Relaxed structures: I41/amd TiO2(101) on Pm-3m LaAlO3(110)

2 cells of TiO2(101) on 2 of LaAlO3(110), with [010] along [001]; the film is strained by +4.2% and −0.3% in the plane and −1.7% along its normal. The learned potential PET-MAD placed the film on the substrate, for up to three pairs of terminations. DFT then relaxed up to 6 Å on each side of the interface, with the rest of the substrate held and the rest of the film rigid, and the same atoms of each slab alone.

The strained slab of I41/amd TiO2(101) alone (48 O and 24 Ti atoms), relaxed in r2SCAN+rVV10:
72
Lattice="3.7748 0 0 0 10.6769 0 0 0 33.6" pbc="T T F"
O 1.893 0.748 7.039
O 0.005 6.086 7.039
O 0.006 2.907 7.731
O 1.893 8.245 7.731
Ti 1.893 2.347 7.894
Ti 0.005 7.685 7.894
O 1.893 4.398 8.335
O 0.006 9.736 8.336
Ti 0.004 4.813 8.419
Ti 1.893 10.151 8.419
O 1.893 1.373 9.387
O 0.005 6.711 9.387
O 0.006 4.465 10.432
O 1.894 9.804 10.432
Ti 1.894 0.903 11.265
Ti 0.006 6.242 11.265
O 0.006 1.347 11.431
O 1.894 6.686 11.43
O 1.894 2.866 11.855
O 0.006 8.204 11.855
Ti 0.005 3.255 12.015
Ti 1.893 8.593 12.015
O 0.006 5.123 12.771
O 1.894 10.462 12.771
O 0.009 2.954 13.909
O 1.896 8.292 13.909
Ti 0.009 4.822 14.664
Ti 1.897 10.16 14.664
O 1.893 5.233 14.836
O 0.006 10.572 14.836
O 1.894 1.387 15.303
O 0.007 6.725 15.303
Ti 0.005 1.796 15.473
Ti 1.893 7.135 15.473
O 0.006 3.665 16.229
O 1.894 9.003 16.229
O 0.009 1.495 17.367
O 1.896 6.834 17.367
Ti 0.009 3.363 18.122
Ti 1.897 8.701 18.122
O 1.893 3.775 18.294
O 0.006 9.113 18.294
O 0.007 5.267 18.761
O 1.894 10.605 18.761
Ti 0.005 0.338 18.932
Ti 1.893 5.676 18.932
O 0.006 2.206 19.688
O 1.894 7.545 19.688
O 0.009 0.037 20.826
O 1.896 5.375 20.826
Ti 0.009 1.905 21.58
Ti 1.897 7.243 21.58
O 1.893 2.316 21.753
O 0.006 7.655 21.753
O 0.006 3.82 22.159
O 1.893 9.159 22.159
Ti 1.895 4.258 22.327
Ti 0.008 9.597 22.327
O 0.005 0.705 23.161
O 1.893 6.044 23.161
O 1.895 3.806 24.206
O 0.007 9.145 24.206
Ti 0.004 0.346 25.184
Ti 1.891 5.684 25.184
O 1.893 0.772 25.258
O 0.006 6.11 25.258
Ti 1.895 2.816 25.689
Ti 0.007 8.154 25.689
O 0.007 2.268 25.873
O 1.894 7.606 25.873
O 1.892 4.419 26.558
O 0.005 9.757 26.558
